Relaxed structures from a DFT study of gaseous Sb(vinyl)2; name: divinylantimony

They can include metastable forms and fragments. An ion may have rearranged or come apart. Learned potentials proposed many of the starting structures.

The neutral form of Sb(vinyl)2 (4 C, 6 H and 1 Sb atoms, doublet), relaxed in ωB97X-D3(BJ):
11
pbc="F F F"
Sb 0.343 1.19 -0.035
C -2.676 0.937 -0.251
C -1.539 0.252 -0.13
H -3.643 0.444 -0.299
H -2.689 2.023 -0.307
H -1.579 -0.835 -0.08
C 2.768 -0.618 0.242
C 1.439 -0.599 0.14
H 3.358 0.295 0.241
H 3.325 -1.547 0.332
H 0.894 -1.541 0.148

The cation of Sb(vinyl)2 (4 C, 6 H and 1 Sb atoms, charge +1, singlet), relaxed in ωB97X-D3(BJ):
11
pbc="F F F"
Sb 0.291 1.018 -0.023
C -2.629 0.98 -0.242
C -1.575 0.157 -0.128
H -3.646 0.599 -0.302
H -2.523 2.061 -0.276
H -1.708 -0.92 -0.095
C 2.753 -0.547 0.232
C 1.422 -0.693 0.139
H 3.234 0.428 0.226
H 3.416 -1.404 0.32
H 0.966 -1.678 0.148

The anion of Sb(vinyl)2 (4 C, 6 H and 1 Sb atoms, charge -1, singlet), relaxed in ωB97X-D3(BJ):
11
pbc="F F F"
Sb 0.463 1.326 0.008
C -2.659 1.041 -0.23
C -1.465 0.443 -0.127
H -3.588 0.476 -0.295
H -2.757 2.125 -0.254
H -1.467 -0.65 -0.109
C 2.728 -0.845 0.227
C 1.421 -0.568 0.13
H 3.102 -1.866 0.285
H 3.481 -0.058 0.255
H 0.741 -1.424 0.111
